Relaxed structures: CsAuSe2S

Films of CsAuSe2S with (001) faces were cut to different thicknesses. Each has the bulk's composition, and bare surfaces. Indices refer to the conventional cell of the ordered crystal (C2/c). The in-plane lattice was held at the bulk's, and all atoms relaxed.

CsAuSe2S (C2/c), relaxed in PBEsol:
{"group": "C2/c", "cell": {"a": 6.351, "b": 13.291, "c": 7.572, "beta": 111.52}, "sites": [["Au", "4e", 0, 0.4349, 0.25], ["Cs", "4e", 0, 0.1601, 0.25], ["S", "4e", 0, 0.1856, 0.75], ["Se", "8f", 0.2255, 0.4172, 0.055]]}

CsAuSe2S (C2/c), relaxed in r2SCAN:
{"group": "C2/c", "cell": {"a": 6.485, "b": 13.882, "c": 7.679, "beta": 111.96}, "sites": [["Au", "4e", 0, 0.4256, 0.25], ["Cs", "4e", 0, 0.1558, 0.25], ["S", "4e", 0, 0.1835, 0.75], ["Se", "8f", 0.2273, 0.4136, 0.0631]]}

The (001) surface of CsAuSe2S (C2/c), 3.5 Å film, relaxed in HSE06:
5
Lattice="6.5569 0 0 -3.2785 7.0413 0 0 0 15.7463" pbc="T T F"
Se 4.585 1.172 6.569
Au 2.562 1.046 7.873
S -0.716 2.46 7.873
Cs 2.562 4.796 7.873
Se 0.539 1.172 9.178

The (001) surface of CsAuSe2S (C2/c), 3.5 Å film, relaxed in PBEsol:
5
Lattice="6.3506 0 0 -3.1753 6.6448 0 0 0 15.7463" pbc="T T F"
Se 4.442 1.115 6.514
Au 2.481 0.926 7.873
S -0.694 2.404 7.873
Cs 2.481 4.487 7.873
Se 0.521 1.115 9.232

The (001) surface of CsAuSe2S (C2/c), 3.5 Å film, relaxed in r2SCAN:
5
Lattice="6.4865 0 0 -3.2433 6.9422 0 0 0 15.7463" pbc="T T F"
Se 4.534 1.171 6.541
Au 2.535 1.011 7.873
S -0.709 2.461 7.873
Cs 2.535 4.682 7.873
Se 0.536 1.171 9.205

The (001) surface of CsAuSe2S (C2/c), 7.0 Å film, relaxed in HSE06:
10
Lattice="6.5569 0 0 -3.2785 7.0413 0 0 0 19.2689" pbc="T T F"
Se 4.504 1.463 6.498
Au 2.504 1.153 7.806
Cs 2.38 4.907 7.753
S -0.797 2.571 7.957
Se 0.453 1.088 9.077
Se -0.04 5.953 10.192
S 1.21 4.471 11.311
Cs 4.59 2.135 11.516
Au -2.091 5.888 11.463
Se 2.466 5.578 12.771

The (001) surface of CsAuSe2S (C2/c), 7.0 Å film, relaxed in PBEsol:
10
Lattice="6.3506 0 0 -3.1753 6.6448 0 0 0 19.2689" pbc="T T F"
Se 4.384 1.275 6.569
Cs 2.534 4.575 7.825
Au 2.451 0.976 7.965
S -0.765 2.508 7.995
Se 0.447 1.072 9.298
Se -0.047 5.573 9.971
S 1.165 4.137 11.274
Au -2.051 5.669 11.303
Cs 4.217 2.07 11.444
Se 2.367 5.37 12.7

The (001) surface of CsAuSe2S (C2/c), 7.0 Å film, relaxed in r2SCAN:
10
Lattice="6.4865 0 0 -3.2433 6.9422 0 0 0 19.2689" pbc="T T F"
Se 4.452 1.37 6.58
Cs 2.631 4.818 7.833
Au 2.476 1.111 7.938
S -0.791 2.584 7.983
Se 0.443 1.156 9.238
Se -0.034 5.787 10.031
S 1.199 4.358 11.286
Au -2.067 5.831 11.331
Cs 4.264 2.124 11.436
Se 2.443 5.572 12.689

The (001) surface of CsAuSe2S (C2/c), 10.6 Å film, relaxed in HSE06:
15
Lattice="6.5569 0 0 -3.2785 7.0413 0 0 0 22.7914" pbc="T T F"
Se 4.478 1.311 6.398
Au 2.469 1.087 7.711
Cs 2.418 4.861 7.718
S -0.839 2.511 7.798
Se 0.43 1.114 9
Se -0.118 5.8 10.098
Cs 4.408 2.095 11.396
S 1.129 4.471 11.396
Au -2.149 5.92 11.396
Se 2.377 5.8 12.694
Se 1.829 1.114 13.792
S 3.098 2.511 14.994
Au -0.211 1.087 15.08
Cs -0.159 4.861 15.073
Se 4.338 1.311 16.393

The (001) surface of CsAuSe2S (C2/c), 10.6 Å film, relaxed in PBEsol:
15
Lattice="6.3506 0 0 -3.1753 6.6448 0 0 0 22.7914" pbc="T T F"
Se 4.416 1.183 6.54
Au 2.487 0.911 7.942
S -0.735 2.449 7.935
Cs 2.526 4.518 7.894
Se 0.485 1.061 9.27
Se -0.101 5.523 10.021
Cs 4.269 2.1 11.396
S 1.094 4.14 11.396
Au -2.081 5.741 11.396
Se 2.288 5.523 12.77
Se 1.703 1.061 13.522
Au -0.299 0.911 14.849
S 2.923 2.449 14.857
Cs -0.338 4.518 14.897
Se 4.122 1.183 16.251

The (001) surface of CsAuSe2S (C2/c), 10.6 Å film, relaxed in r2SCAN:
15
Lattice="6.4865 0 0 -3.2433 6.9422 0 0 0 22.7914" pbc="T T F"
Se 4.508 1.258 6.516
Au 2.53 1.042 7.874
S -0.747 2.519 7.884
Cs 2.613 4.752 7.888
Se 0.503 1.15 9.178
Se -0.109 5.713 10.066
Cs 4.361 2.119 11.396
S 1.117 4.351 11.396
Au -2.126 5.87 11.396
Se 2.344 5.713 12.725
Se 1.732 1.15 13.613
Au -0.295 1.042 14.917
S 2.981 2.519 14.908
Cs -0.379 4.752 14.903
Se 4.213 1.258 16.275

The (001) surface of CsAuSe2S (C2/c), 14.1 Å film, relaxed in HSE06:
20
Lattice="6.5569 0 0 -3.2785 7.0413 0 0 0 26.314" pbc="T T F"
Se 4.403 1.391 6.305
Au 2.396 1.142 7.617
Cs 2.334 4.905 7.605
S -0.91 2.565 7.723
Se 0.354 1.144 8.903
Se -0.16 5.897 9.999
Cs 4.389 2.155 11.326
S 1.08 4.527 11.262
Au -2.196 5.974 11.292
Se 2.339 5.804 12.598
Se 1.766 1.237 13.716
Au -0.256 1.067 15.022
Cs -0.285 4.886 14.988
S 3.024 2.514 15.052
Se 4.265 1.145 16.315
Se 3.75 5.897 17.411
S -1.542 4.477 18.591
Cs 1.77 2.136 18.709
Au 1.708 5.899 18.697
Se -0.298 5.65 20.009

The (001) surface of CsAuSe2S (C2/c), 14.1 Å film, relaxed in PBEsol:
20
Lattice="6.3506 0 0 -3.1753 6.6448 0 0 0 26.314" pbc="T T F"
Se 4.4 1.294 6.551
Au 2.469 1.014 7.949
Cs 2.532 4.617 7.879
S -0.752 2.55 7.956
Se 0.467 1.151 9.278
Se -0.089 5.623 10.001
S 1.105 4.209 11.345
Cs 4.259 2.16 11.443
Au -2.066 5.81 11.379
Se 2.31 5.541 12.749
Se 1.665 1.104 13.565
Au -0.309 0.835 14.935
Cs -0.284 4.485 14.871
S 2.87 2.436 14.969
Se 4.064 1.022 16.313
Se 3.508 5.494 17.036
Cs 1.443 2.028 18.435
S -1.623 4.095 18.358
Au 1.506 5.63 18.365
Se -0.425 5.351 19.763

The (001) surface of CsAuSe2S (C2/c), 14.1 Å film, relaxed in r2SCAN:
20
Lattice="6.4865 0 0 -3.2433 6.9422 0 0 0 26.314" pbc="T T F"
Se 4.499 1.334 6.516
Cs 2.645 4.808 7.846
Au 2.521 1.103 7.875
S -0.754 2.579 7.897
Se 0.492 1.193 9.178
Se -0.058 5.802 10.023
S 1.159 4.4 11.324
Au -2.077 5.915 11.349
Cs 4.37 2.164 11.438
Se 2.404 5.705 12.684
Se 1.657 1.237 13.63
Cs -0.309 4.778 14.876
Au -0.349 1.027 14.965
S 2.902 2.542 14.99
Se 4.118 1.14 16.291
Se 3.568 5.749 17.136
S -1.672 4.363 18.417
Au 1.54 5.839 18.439
Cs 1.416 2.134 18.468
Se -0.438 5.609 19.798
